Relaxed structures from a DFT study of these cases:
- a 2-atom Pt cluster on TiN(111), with a full layer of O in the places of the next N
- a single Pt adatom on TiN(111), with a full layer of O in the places of the next N
- a 3-atom Pt cluster on TiN(111), with a full layer of O in the places of the next N
- a 4-atom Pt cluster on TiN(111), with a full layer of O in the places of the next N
- a 5-atom Pt cluster on TiN(111), with a full layer of O in the places of the next N
- a 6-atom Pt cluster on TiN(111), with a full layer of O in the places of the next N

They can include metastable forms and reference structures, such as a clean host or a free molecule. Learned potentials proposed many of the starting structures, and made any amorphous part.

A slab (N36O24Pt3Ti48, net moment 1.8 μB), relaxed in r2SCAN+rVV10 with the first 48 atoms held:
111
Lattice="10.3475 0 0 -5.1737 8.9612 0 0 0 27.7" pbc="T T F"
O 1.725 0 2
O 6.898 0 2
O -0.862 1.494 2
O 4.311 1.494 2
O 1.725 2.987 2
O 6.898 2.987 2
O -0.862 4.481 2
O 4.311 4.481 2
O -3.449 5.974 2
O 1.725 5.974 2
O -0.862 7.468 2
O 4.311 7.468 2
Ti 3.449 0 2.95
Ti 8.623 0 2.95
Ti 0.862 1.494 2.95
Ti 6.036 1.494 2.95
Ti -1.725 2.987 2.95
Ti 3.449 2.987 2.95
Ti 0.862 4.481 2.95
Ti 6.036 4.481 2.95
Ti -1.725 5.974 2.95
Ti 3.449 5.974 2.95
Ti -4.312 7.468 2.95
Ti 0.862 7.468 2.95
N 0 0 4.17
N 5.174 0 4.17
N 2.587 1.494 4.17
N 7.761 1.494 4.17
N 0 2.987 4.17
N 5.174 2.987 4.17
N -2.587 4.481 4.17
N 2.587 4.481 4.17
N 0 5.974 4.17
N 5.174 5.974 4.17
N -2.587 7.468 4.17
N 2.587 7.468 4.17
Ti 1.725 0 5.389
Ti 6.898 0 5.389
Ti -0.862 1.494 5.389
Ti 4.311 1.494 5.389
Ti 1.725 2.987 5.389
Ti 6.898 2.987 5.389
Ti -0.862 4.481 5.389
Ti 4.311 4.481 5.389
Ti -3.449 5.974 5.389
Ti 1.725 5.974 5.389
Ti -0.862 7.468 5.389
Ti 4.311 7.468 5.389
N 3.441 0.003 6.612
N 8.626 0.002 6.613
N 0.862 1.497 6.613
N 6.031 1.492 6.597
N -1.72 2.987 6.611
N 3.446 2.982 6.612
N 0.864 4.476 6.612
N 6.035 4.479 6.6
N -1.725 5.973 6.596
N 3.452 5.972 6.6
N -4.315 7.473 6.612
N 0.86 7.466 6.603
Ti 0.006 0.02 7.835
Ti 5.171 0.005 7.802
Ti 2.564 1.496 7.848
Ti 7.743 1.5 7.792
Ti 0.003 2.975 7.848
Ti 5.181 2.982 7.812
Ti -2.588 4.489 7.801
Ti 2.59 4.483 7.813
Ti -0.014 5.972 7.81
Ti 5.173 5.967 7.81
Ti -2.583 7.452 7.804
Ti 2.586 7.455 7.796
N 6.899 0.002 9.041
N 4.327 1.49 9.043
N 6.883 2.982 9.036
N -0.873 4.494 9.039
N 4.304 4.492 9.042
N -3.449 5.978 9.046
N 1.733 5.983 9.046
N -0.85 7.462 9.04
N 4.307 7.461 9.043
N 1.717 0.022 9.098
N -0.846 1.491 9.082
N 1.712 2.952 9.114
Ti 3.479 3.011 10.249
Ti 8.58 2.978 10.204
Ti 0.893 4.511 10.238
Ti 8.62 0.022 10.274
Ti 6.022 1.494 10.328
Ti 6.01 4.492 10.252
Ti -1.717 5.979 10.279
Ti 3.464 5.982 10.331
Ti -4.29 7.472 10.269
Ti 0.868 7.451 10.305
Ti -1.701 8.911 10.251
Ti 0.9 1.515 10.608
O 7.742 1.48 11.208
O 5.203 2.98 11.225
O -0.1 3.105 11.242
O 2.599 4.502 11.218
O -0.003 5.989 11.216
O 5.169 5.976 11.224
O -2.592 7.455 11.225
O 2.587 7.467 11.212
O 5.127 8.899 11.227
O 0.032 8.95 11.216
O 2.797 1.456 11.3
O 7.723 4.502 11.305
Pt 1.549 1.702 12.956
Pt 7.937 4.122 13.264
Pt -0.055 3.487 13.402

A slab (N36O24Pt3Ti48, net moment 2.3 μB), relaxed in r2SCAN+rVV10 with the first 48 atoms held:
111
Lattice="10.3475 0 0 -5.1737 8.9612 0 0 0 27.7" pbc="T T F"
O 1.725 0 2
O 6.898 0 2
O -0.862 1.494 2
O 4.311 1.494 2
O 1.725 2.987 2
O 6.898 2.987 2
O -0.862 4.481 2
O 4.311 4.481 2
O -3.449 5.974 2
O 1.725 5.974 2
O -0.862 7.468 2
O 4.311 7.468 2
Ti 3.449 0 2.95
Ti 8.623 0 2.95
Ti 0.862 1.494 2.95
Ti 6.036 1.494 2.95
Ti -1.725 2.987 2.95
Ti 3.449 2.987 2.95
Ti 0.862 4.481 2.95
Ti 6.036 4.481 2.95
Ti -1.725 5.974 2.95
Ti 3.449 5.974 2.95
Ti -4.312 7.468 2.95
Ti 0.862 7.468 2.95
N 0 0 4.17
N 5.174 0 4.17
N 2.587 1.494 4.17
N 7.761 1.494 4.17
N 0 2.987 4.17
N 5.174 2.987 4.17
N -2.587 4.481 4.17
N 2.587 4.481 4.17
N 0 5.974 4.17
N 5.174 5.974 4.17
N -2.587 7.468 4.17
N 2.587 7.468 4.17
Ti 1.725 0 5.389
Ti 6.898 0 5.389
Ti -0.862 1.494 5.389
Ti 4.311 1.494 5.389
Ti 1.725 2.987 5.389
Ti 6.898 2.987 5.389
Ti -0.862 4.481 5.389
Ti 4.311 4.481 5.389
Ti -3.449 5.974 5.389
Ti 1.725 5.974 5.389
Ti -0.862 7.468 5.389
Ti 4.311 7.468 5.389
N 3.451 0.001 6.607
N 0.863 1.489 6.61
N 6.037 1.495 6.608
N -1.722 2.983 6.611
N 3.445 2.989 6.608
N 0.861 4.48 6.609
N 6.031 4.481 6.611
N -1.724 5.976 6.61
N 3.445 5.973 6.61
N -4.311 7.466 6.609
N 0.862 7.47 6.607
N 3.452 8.959 6.608
Ti 5.173 -0.001 7.824
Ti 2.591 1.49 7.817
Ti 7.76 1.483 7.822
Ti 0.008 2.98 7.816
Ti 5.165 2.982 7.822
Ti 2.582 4.479 7.833
Ti 7.758 4.476 7.796
Ti 0.004 5.978 7.818
Ti 5.164 5.978 7.816
Ti -2.585 7.473 7.819
Ti 2.582 7.47 7.817
Ti 5.175 8.956 7.833
N 6.907 0.002 9.056
N -0.865 1.503 9.056
N 4.309 1.501 9.057
N 1.721 2.989 9.063
N 6.905 2.998 9.053
N -0.863 4.478 9.056
N 4.321 4.483 9.056
N 1.727 5.963 9.058
N 6.896 5.972 9.056
N -0.869 7.456 9.052
N 4.314 7.466 9.063
N -3.46 8.958 9.058
Ti 0.867 7.451 10.226
Ti -1.742 8.957 10.227
Ti 8.637 0.011 10.278
Ti 0.84 1.498 10.272
Ti 6.046 1.51 10.267
Ti 3.451 3.004 10.278
Ti 8.624 2.98 10.319
Ti 0.87 4.485 10.324
Ti 6.03 4.478 10.319
Ti -1.718 5.986 10.318
Ti 3.464 5.957 10.273
Ti -4.311 7.477 10.324
O 5.177 0.005 11.233
O 7.759 1.506 11.223
O -0.005 2.997 11.235
O 5.185 2.992 11.223
O -2.586 4.483 11.22
O 2.576 4.48 11.239
O -0.013 5.957 11.223
O 5.184 5.975 11.235
O -2.596 7.448 11.223
O -5.169 8.951 11.239
O 2.579 1.51 11.336
O 2.605 7.469 11.336
Pt 3.049 1.176 13.263
Pt 2.087 7.709 13.264
Pt -0.044 8.879 13.32

A slab (N36O24Pt3Ti48), relaxed in r2SCAN+rVV10 with the first 48 atoms held:
111
Lattice="10.3475 0 0 -5.1737 8.9612 0 0 0 27.7" pbc="T T F"
O 1.725 0 2
O 6.898 0 2
O -0.862 1.494 2
O 4.311 1.494 2
O 1.725 2.987 2
O 6.898 2.987 2
O -0.862 4.481 2
O 4.311 4.481 2
O -3.449 5.974 2
O 1.725 5.974 2
O -0.862 7.468 2
O 4.311 7.468 2
Ti 3.449 0 2.95
Ti 8.623 0 2.95
Ti 0.862 1.494 2.95
Ti 6.036 1.494 2.95
Ti -1.725 2.987 2.95
Ti 3.449 2.987 2.95
Ti 0.862 4.481 2.95
Ti 6.036 4.481 2.95
Ti -1.725 5.974 2.95
Ti 3.449 5.974 2.95
Ti -4.312 7.468 2.95
Ti 0.862 7.468 2.95
N 0 0 4.17
N 5.174 0 4.17
N 2.587 1.494 4.17
N 7.761 1.494 4.17
N 0 2.987 4.17
N 5.174 2.987 4.17
N -2.587 4.481 4.17
N 2.587 4.481 4.17
N 0 5.974 4.17
N 5.174 5.974 4.17
N -2.587 7.468 4.17
N 2.587 7.468 4.17
Ti 1.725 0 5.389
Ti 6.898 0 5.389
Ti -0.862 1.494 5.389
Ti 4.311 1.494 5.389
Ti 1.725 2.987 5.389
Ti 6.898 2.987 5.389
Ti -0.862 4.481 5.389
Ti 4.311 4.481 5.389
Ti -3.449 5.974 5.389
Ti 1.725 5.974 5.389
Ti -0.862 7.468 5.389
Ti 4.311 7.468 5.389
N 3.456 0.016 6.617
N 8.623 0 6.61
N 0.875 1.496 6.607
N 6.027 1.501 6.619
N 3.454 2.983 6.611
N 8.6 2.984 6.6
N 0.873 4.476 6.603
N 6.029 4.468 6.612
N -1.72 5.982 6.602
N 3.449 5.957 6.6
N -4.298 7.487 6.592
N 0.871 7.458 6.6
Ti -0.04 2.984 7.748
Ti 5.193 6.009 7.739
Ti 0.021 0.016 7.809
Ti 7.739 1.492 7.827
Ti -2.589 4.495 7.779
Ti 0.012 5.955 7.802
Ti 2.606 7.436 7.783
Ti -2.575 7.488 7.815
Ti 0.033 8.934 7.789
Ti 2.606 1.526 7.879
Ti 5.137 2.97 7.892
Ti 2.607 4.443 7.875
N 9.466 1.498 9.039
N 1.648 2.985 8.993
N -0.871 4.475 9.041
N 4.356 4.561 8.977
N 1.743 5.948 9.038
N -3.438 5.997 9.027
N -0.863 7.456 9.046
N 4.317 7.473 9.035
N 1.723 0.003 9.054
N 4.366 1.438 9.064
N 6.88 2.979 9.075
N 1.729 8.952 9.056
Ti 3.419 0.079 10.241
Ti 0.863 1.541 10.216
Ti 5.998 4.519 10.208
Ti 0.911 7.401 10.221
Ti 8.573 0.003 10.348
Ti 8.61 3.006 10.284
Ti 0.932 4.414 10.252
Ti 3.468 5.885 10.253
Ti -4.329 7.502 10.314
Ti -1.7 5.997 10.38
Ti 5.871 1.585 10.497
O 7.751 1.49 11.21
O -0.015 2.993 11.225
O 5.144 3.203 11.25
O -2.569 4.511 11.195
O -0.003 5.944 11.199
O 5.181 6.004 11.206
O -2.59 7.447 11.211
O 2.61 7.46 11.198
O 5.135 8.956 11.196
O 2.479 1.498 11.293
O 2.607 4.464 11.288
O 0.033 8.802 11.251
Ti 3.393 2.892 12.197
Pt 4.94 0.98 12.888
Pt 2.266 3.082 14.208
Pt 4.671 2.79 14.507

A slab (N36O24Pt3Ti48), relaxed in RPBE with the first 48 atoms held:
111
Lattice="10.3475 0 0 -5.1737 8.9612 0 0 0 27.7" pbc="T T F"
O 1.725 0 2
O 6.898 0 2
O -0.862 1.494 2
O 4.311 1.494 2
O 1.725 2.987 2
O 6.898 2.987 2
O -0.862 4.481 2
O 4.311 4.481 2
O -3.449 5.974 2
O 1.725 5.974 2
O -0.862 7.468 2
O 4.311 7.468 2
Ti 3.449 0 2.95
Ti 8.623 0 2.95
Ti 0.862 1.494 2.95
Ti 6.036 1.494 2.95
Ti -1.725 2.987 2.95
Ti 3.449 2.987 2.95
Ti 0.862 4.481 2.95
Ti 6.036 4.481 2.95
Ti -1.725 5.974 2.95
Ti 3.449 5.974 2.95
Ti -4.312 7.468 2.95
Ti 0.862 7.468 2.95
N 0 0 4.17
N 5.174 0 4.17
N 2.587 1.494 4.17
N 7.761 1.494 4.17
N 0 2.987 4.17
N 5.174 2.987 4.17
N -2.587 4.481 4.17
N 2.587 4.481 4.17
N 0 5.974 4.17
N 5.174 5.974 4.17
N -2.587 7.468 4.17
N 2.587 7.468 4.17
Ti 1.725 0 5.389
Ti 6.898 0 5.389
Ti -0.862 1.494 5.389
Ti 4.311 1.494 5.389
Ti 1.725 2.987 5.389
Ti 6.898 2.987 5.389
Ti -0.862 4.481 5.389
Ti 4.311 4.481 5.389
Ti -3.449 5.974 5.389
Ti 1.725 5.974 5.389
Ti -0.862 7.468 5.389
Ti 4.311 7.468 5.389
N 3.444 0.001 6.638
N 8.63 0.008 6.645
N 0.858 1.498 6.638
N 6.024 1.491 6.634
N -1.715 2.987 6.648
N 3.443 2.98 6.631
N 0.86 4.474 6.645
N 6.041 4.477 6.647
N -1.717 5.954 6.634
N 3.461 5.989 6.623
N -4.312 7.475 6.632
N 0.863 7.468 6.64
Ti 7.731 1.514 7.838
Ti 2.618 4.508 7.807
Ti -2.576 7.42 7.822
Ti 0.041 0.024 7.898
Ti 2.546 1.498 7.91
Ti 0.001 2.935 7.941
Ti 5.144 2.976 7.85
Ti -2.559 4.456 7.908
Ti 0.006 5.964 7.854
Ti 5.185 6.001 7.875
Ti 2.602 7.475 7.861
Ti -0.019 8.959 7.874
N 1.768 3.045 9.05
N 4.305 1.498 9.118
N 9.417 1.499 9.092
N 4.297 4.489 9.114
N -3.447 5.979 9.118
N 1.732 5.982 9.113
N -0.85 7.468 9.121
N 4.315 7.475 9.12
N -3.419 8.914 9.072
N 1.723 8.955 9.111
N 6.909 2.99 9.158
N -0.88 4.44 9.187
Ti 3.373 0.038 10.322
Ti 8.696 0.051 10.275
Ti 3.391 2.951 10.335
Ti 0.895 4.436 10.28
Ti -1.73 6.041 10.349
Ti -4.301 7.534 10.334
Ti 6.031 1.527 10.374
Ti 6 4.485 10.359
Ti 3.451 5.962 10.444
Ti 0.857 7.482 10.518
Ti -1.658 2.99 10.691
O 7.731 1.421 11.328
O 5.168 2.986 11.319
O 2.603 4.482 11.335
O 0.022 5.99 11.324
O 5.154 5.982 11.322
O -2.597 7.497 11.349
O 2.574 7.452 11.329
O 0.009 8.952 11.33
O 0.217 2.922 11.358
O 7.657 4.599 11.438
O 2.618 1.482 11.453
O 5.176 8.923 11.477
Ti 0.872 1.433 12.327
Pt -1.828 3.679 13.107
Pt -0.871 1.771 14.305
Pt 1.583 1.573 14.579

A slab (N36O24Pt3Ti48), relaxed in PBEsol with the first 48 atoms held:
111
Lattice="10.3475 0 0 -5.1737 8.9612 0 0 0 27.7" pbc="T T F"
O 1.725 0 2
O 6.898 0 2
O -0.862 1.494 2
O 4.311 1.494 2
O 1.725 2.987 2
O 6.898 2.987 2
O -0.862 4.481 2
O 4.311 4.481 2
O -3.449 5.974 2
O 1.725 5.974 2
O -0.862 7.468 2
O 4.311 7.468 2
Ti 3.449 0 2.95
Ti 8.623 0 2.95
Ti 0.862 1.494 2.95
Ti 6.036 1.494 2.95
Ti -1.725 2.987 2.95
Ti 3.449 2.987 2.95
Ti 0.862 4.481 2.95
Ti 6.036 4.481 2.95
Ti -1.725 5.974 2.95
Ti 3.449 5.974 2.95
Ti -4.312 7.468 2.95
Ti 0.862 7.468 2.95
N 0 0 4.17
N 5.174 0 4.17
N 2.587 1.494 4.17
N 7.761 1.494 4.17
N 0 2.987 4.17
N 5.174 2.987 4.17
N -2.587 4.481 4.17
N 2.587 4.481 4.17
N 0 5.974 4.17
N 5.174 5.974 4.17
N -2.587 7.468 4.17
N 2.587 7.468 4.17
Ti 1.725 0 5.389
Ti 6.898 0 5.389
Ti -0.862 1.494 5.389
Ti 4.311 1.494 5.389
Ti 1.725 2.987 5.389
Ti 6.898 2.987 5.389
Ti -0.862 4.481 5.389
Ti 4.311 4.481 5.389
Ti -3.449 5.974 5.389
Ti 1.725 5.974 5.389
Ti -0.862 7.468 5.389
Ti 4.311 7.468 5.389
N 3.44 0.002 6.598
N 8.626 0.003 6.598
N 0.862 1.497 6.598
N 6.033 1.492 6.588
N -1.72 2.988 6.597
N 3.446 2.982 6.597
N 0.861 4.478 6.598
N 6.034 4.477 6.589
N -1.727 5.976 6.588
N 3.452 5.97 6.591
N -4.313 7.471 6.596
N 0.858 7.467 6.592
Ti 0.007 0.011 7.806
Ti 5.168 0.007 7.787
Ti 2.57 1.496 7.822
Ti 7.752 1.499 7.776
Ti 0 2.982 7.81
Ti 5.175 2.982 7.797
Ti -2.589 4.487 7.786
Ti 2.582 4.479 7.785
Ti -0.012 5.969 7.796
Ti 5.18 5.968 7.789
Ti -2.586 7.456 7.796
Ti 2.586 7.462 7.771
N 6.897 -0.001 9.012
N -0.844 1.487 9.041
N 4.322 1.49 9.015
N 6.878 2.981 9.003
N -0.87 4.494 9.011
N 4.312 4.493 9.01
N -3.451 5.975 9.019
N 1.735 5.986 9.01
N -0.853 7.465 9.015
N 4.306 7.46 9.011
N 1.716 0.015 9.053
N 1.719 2.965 9.056
Ti 8.616 0.017 10.244
Ti 3.482 3.001 10.211
Ti 8.574 2.987 10.158
Ti 0.896 4.508 10.197
Ti 6.021 4.49 10.229
Ti -1.725 5.986 10.241
Ti -4.3 7.471 10.235
Ti -1.704 8.924 10.215
Ti 6.027 1.495 10.276
Ti 3.458 5.975 10.282
Ti 0.857 7.452 10.267
Ti 0.894 1.481 10.408
O 7.745 1.485 11.167
O 5.197 2.984 11.183
O -0.081 3.076 11.201
O 2.599 4.499 11.175
O 0.007 5.984 11.175
O 5.166 5.972 11.185
O -2.596 7.459 11.19
O 2.586 7.463 11.169
O 5.116 8.888 11.181
O 0.028 8.955 11.18
O 2.759 1.495 11.29
O 7.743 4.486 11.299
Pt 1.547 1.583 12.903
Pt -0.139 3.306 13.181
Pt -2.338 4.325 13.27

A slab (N36O24Pt3Ti48, net moment 0.6 μB), relaxed in RPBE with the first 48 atoms held:
111
Lattice="10.3475 0 0 -5.1737 8.9612 0 0 0 27.7" pbc="T T F"
O 1.725 0 2
O 6.898 0 2
O -0.862 1.494 2
O 4.311 1.494 2
O 1.725 2.987 2
O 6.898 2.987 2
O -0.862 4.481 2
O 4.311 4.481 2
O -3.449 5.974 2
O 1.725 5.974 2
O -0.862 7.468 2
O 4.311 7.468 2
Ti 3.449 0 2.95
Ti 8.623 0 2.95
Ti 0.862 1.494 2.95
Ti 6.036 1.494 2.95
Ti -1.725 2.987 2.95
Ti 3.449 2.987 2.95
Ti 0.862 4.481 2.95
Ti 6.036 4.481 2.95
Ti -1.725 5.974 2.95
Ti 3.449 5.974 2.95
Ti -4.312 7.468 2.95
Ti 0.862 7.468 2.95
N 0 0 4.17
N 5.174 0 4.17
N 2.587 1.494 4.17
N 7.761 1.494 4.17
N 0 2.987 4.17
N 5.174 2.987 4.17
N -2.587 4.481 4.17
N 2.587 4.481 4.17
N 0 5.974 4.17
N 5.174 5.974 4.17
N -2.587 7.468 4.17
N 2.587 7.468 4.17
Ti 1.725 0 5.389
Ti 6.898 0 5.389
Ti -0.862 1.494 5.389
Ti 4.311 1.494 5.389
Ti 1.725 2.987 5.389
Ti 6.898 2.987 5.389
Ti -0.862 4.481 5.389
Ti 4.311 4.481 5.389
Ti -3.449 5.974 5.389
Ti 1.725 5.974 5.389
Ti -0.862 7.468 5.389
Ti 4.311 7.468 5.389
N 8.624 0.001 6.64
N 0.861 1.49 6.639
N 6.039 1.495 6.639
N -1.726 2.99 6.64
N 3.448 2.985 6.641
N 0.865 4.479 6.639
N 6.035 4.485 6.639
N -1.724 5.976 6.641
N 3.45 5.974 6.641
N 0.868 7.468 6.644
N 6.035 7.468 6.642
N -1.724 8.959 6.641
Ti 5.176 0.005 7.861
Ti 2.583 1.486 7.873
Ti 7.764 1.493 7.878
Ti 0.004 2.983 7.861
Ti 5.178 2.992 7.862
Ti -2.591 4.488 7.873
Ti 2.59 4.481 7.878
Ti 0.003 5.97 7.861
Ti 5.174 5.978 7.877
Ti -2.589 7.468 7.881
Ti 2.604 7.468 7.885
Ti 5.173 8.958 7.877
N 1.731 0.002 9.134
N 6.894 0.002 9.131
N 4.312 1.492 9.13
N 9.483 1.494 9.13
N 1.726 2.995 9.125
N 6.9 2.979 9.125
N -0.862 4.483 9.13
N 4.31 4.481 9.13
N -3.443 5.973 9.134
N 1.72 5.972 9.131
N -0.865 7.468 9.132
N 4.309 7.468 9.145
Ti 0.866 1.516 10.35
Ti -4.309 7.468 10.329
Ti 3.437 0.003 10.422
Ti 8.601 0.002 10.392
Ti 6.033 1.495 10.396
Ti -1.722 2.987 10.381
Ti 3.452 2.987 10.383
Ti 0.86 4.48 10.399
Ti 6.04 4.459 10.351
Ti -1.737 5.971 10.42
Ti 3.428 5.973 10.389
Ti 0.857 7.468 10.374
O 2.578 7.468 11.346
O 5.169 0.002 11.35
O 0.002 0.053 11.445
O 2.594 1.492 11.353
O 7.758 1.505 11.357
O -0.003 2.992 11.357
O 5.17 2.983 11.357
O -2.58 4.482 11.353
O 2.584 4.469 11.357
O 5.176 5.921 11.445
O -0.004 5.972 11.35
O -2.569 7.468 11.355
Pt 5.049 6.246 13.525
Pt 5.047 8.691 13.525
Pt 4.92 7.468 15.681

A slab (N36O24Pt3Ti48), relaxed in PBEsol with the first 48 atoms held:
111
Lattice="10.3475 0 0 -5.1737 8.9612 0 0 0 27.7" pbc="T T F"
O 1.725 0 2
O 6.898 0 2
O -0.862 1.494 2
O 4.311 1.494 2
O 1.725 2.987 2
O 6.898 2.987 2
O -0.862 4.481 2
O 4.311 4.481 2
O -3.449 5.974 2
O 1.725 5.974 2
O -0.862 7.468 2
O 4.311 7.468 2
Ti 3.449 0 2.95
Ti 8.623 0 2.95
Ti 0.862 1.494 2.95
Ti 6.036 1.494 2.95
Ti -1.725 2.987 2.95
Ti 3.449 2.987 2.95
Ti 0.862 4.481 2.95
Ti 6.036 4.481 2.95
Ti -1.725 5.974 2.95
Ti 3.449 5.974 2.95
Ti -4.312 7.468 2.95
Ti 0.862 7.468 2.95
N 0 0 4.17
N 5.174 0 4.17
N 2.587 1.494 4.17
N 7.761 1.494 4.17
N 0 2.987 4.17
N 5.174 2.987 4.17
N -2.587 4.481 4.17
N 2.587 4.481 4.17
N 0 5.974 4.17
N 5.174 5.974 4.17
N -2.587 7.468 4.17
N 2.587 7.468 4.17
Ti 1.725 0 5.389
Ti 6.898 0 5.389
Ti -0.862 1.494 5.389
Ti 4.311 1.494 5.389
Ti 1.725 2.987 5.389
Ti 6.898 2.987 5.389
Ti -0.862 4.481 5.389
Ti 4.311 4.481 5.389
Ti -3.449 5.974 5.389
Ti 1.725 5.974 5.389
Ti -0.862 7.468 5.389
Ti 4.311 7.468 5.389
N 0.859 1.488 6.592
N 6.041 1.492 6.59
N -1.725 2.988 6.591
N 3.449 2.986 6.591
N 0.867 4.483 6.59
N 6.032 4.487 6.592
N -1.73 5.976 6.585
N 3.45 5.978 6.6
N 0.87 7.468 6.6
N 6.026 7.468 6.596
N -1.73 8.96 6.585
N 3.45 8.958 6.6
Ti 5.162 0.008 7.763
Ti 2.583 1.488 7.79
Ti 7.762 1.493 7.798
Ti 0.005 2.991 7.771
Ti 5.179 2.984 7.771
Ti -2.591 4.486 7.79
Ti 2.589 4.482 7.798
Ti -0.012 5.967 7.763
Ti 5.166 5.978 7.816
Ti -2.594 7.468 7.789
Ti 2.599 7.468 7.821
Ti 5.166 8.958 7.816
N 1.734 0.005 9.015
N 6.902 0.008 9.024
N 4.316 1.493 9.009
N 9.477 1.48 9.035
N 1.731 3.002 9.003
N 6.904 2.972 9.003
N -0.858 4.482 9.009
N 4.304 4.495 9.035
N -3.44 5.97 9.015
N 1.729 5.967 9.024
N -0.878 7.468 9
N 4.292 7.468 9.086
Ti 0.895 1.549 10.2
Ti 6.036 1.485 10.242
Ti -1.704 2.981 10.228
Ti 3.47 2.994 10.228
Ti 6.068 4.426 10.199
Ti 0.862 4.49 10.241
Ti -4.272 7.468 10.177
Ti 0.807 7.468 10.218
Ti 3.427 0.012 10.263
Ti -1.747 5.963 10.263
Ti 3.466 5.981 10.387
Ti 3.466 8.955 10.387
O 2.447 7.468 11.13
O 5.157 0.004 11.165
O 0.104 0.091 11.247
O 2.605 1.502 11.174
O 7.747 1.535 11.204
O 0.001 2.996 11.179
O 5.174 2.978 11.179
O 2.574 4.44 11.204
O -2.568 4.473 11.174
O 5.277 5.884 11.247
O -0.017 5.971 11.165
O -2.558 7.468 11.184
Pt 4.225 6.258 12.957
Pt 4.225 8.677 12.957
Pt 3.183 7.468 14.803

A slab (N36O24Pt4Ti48, net moment 1 μB), relaxed in r2SCAN+rVV10 with the first 48 atoms held:
112
Lattice="10.3475 0 0 -5.1737 8.9612 0 0 0 27.7" pbc="T T F"
O 1.725 0 2
O 6.898 0 2
O -0.862 1.494 2
O 4.311 1.494 2
O 1.725 2.987 2
O 6.898 2.987 2
O -0.862 4.481 2
O 4.311 4.481 2
O -3.449 5.974 2
O 1.725 5.974 2
O -0.862 7.468 2
O 4.311 7.468 2
Ti 3.449 0 2.95
Ti 8.623 0 2.95
Ti 0.862 1.494 2.95
Ti 6.036 1.494 2.95
Ti -1.725 2.987 2.95
Ti 3.449 2.987 2.95
Ti 0.862 4.481 2.95
Ti 6.036 4.481 2.95
Ti -1.725 5.974 2.95
Ti 3.449 5.974 2.95
Ti -4.312 7.468 2.95
Ti 0.862 7.468 2.95
N 0 0 4.17
N 5.174 0 4.17
N 2.587 1.494 4.17
N 7.761 1.494 4.17
N 0 2.987 4.17
N 5.174 2.987 4.17
N -2.587 4.481 4.17
N 2.587 4.481 4.17
N 0 5.974 4.17
N 5.174 5.974 4.17
N -2.587 7.468 4.17
N 2.587 7.468 4.17
Ti 1.725 0 5.389
Ti 6.898 0 5.389
Ti -0.862 1.494 5.389
Ti 4.311 1.494 5.389
Ti 1.725 2.987 5.389
Ti 6.898 2.987 5.389
Ti -0.862 4.481 5.389
Ti 4.311 4.481 5.389
Ti -3.449 5.974 5.389
Ti 1.725 5.974 5.389
Ti -0.862 7.468 5.389
Ti 4.311 7.468 5.389
N 8.621 0.001 6.61
N 0.86 1.491 6.609
N 6.027 1.494 6.606
N 3.446 2.988 6.608
N 8.62 2.985 6.607
N 0.865 4.484 6.609
N 6.031 4.484 6.611
N -1.721 5.976 6.607
N 3.451 5.977 6.608
N -4.309 7.467 6.61
N 0.865 7.469 6.607
N -1.725 8.959 6.61
Ti 2.583 1.491 7.806
Ti 7.744 1.495 7.81
Ti -0.005 2.993 7.801
Ti 5.168 2.991 7.819
Ti -2.585 4.484 7.798
Ti 2.596 4.489 7.825
Ti 0 5.982 7.823
Ti 5.165 5.982 7.837
Ti -2.586 7.464 7.826
Ti 2.588 7.465 7.815
Ti 0.002 8.954 7.83
Ti 5.167 8.957 7.821
N -0.866 1.51 9.04
N 1.721 0 9.068
N 6.892 0.01 9.054
N 4.31 1.491 9.062
N 1.725 2.988 9.055
N 6.905 2.979 9.051
N -0.859 4.473 9.052
N 4.313 4.472 9.059
N -3.449 5.982 9.058
N 1.73 5.967 9.058
N -0.876 7.466 9.055
N 4.317 7.47 9.067
Ti 8.618 0.018 10.246
Ti 0.834 7.469 10.239
Ti 0.879 1.502 10.32
Ti 6.034 1.479 10.326
Ti 3.463 2.994 10.312
Ti 8.619 2.991 10.318
Ti 0.875 4.491 10.304
Ti 6.049 4.458 10.251
Ti -1.701 5.959 10.281
Ti 3.462 5.958 10.264
Ti -4.327 7.499 10.308
Ti -1.715 8.954 10.29
O 5.178 0.001 11.237
O -0.045 0.095 11.192
O 2.577 1.496 11.229
O 7.75 1.509 11.224
O -0.005 2.993 11.218
O 5.175 2.975 11.227
O -2.579 4.473 11.22
O 2.581 4.463 11.23
O 0.018 5.963 11.24
O 5.21 5.93 11.286
O -2.543 7.419 11.308
O 2.574 7.467 11.331
Pt 6.23 7.048 12.808
Pt 2.287 7.201 13.257
Pt 4.413 7.681 14.3
Pt -3.669 8.392 14.818
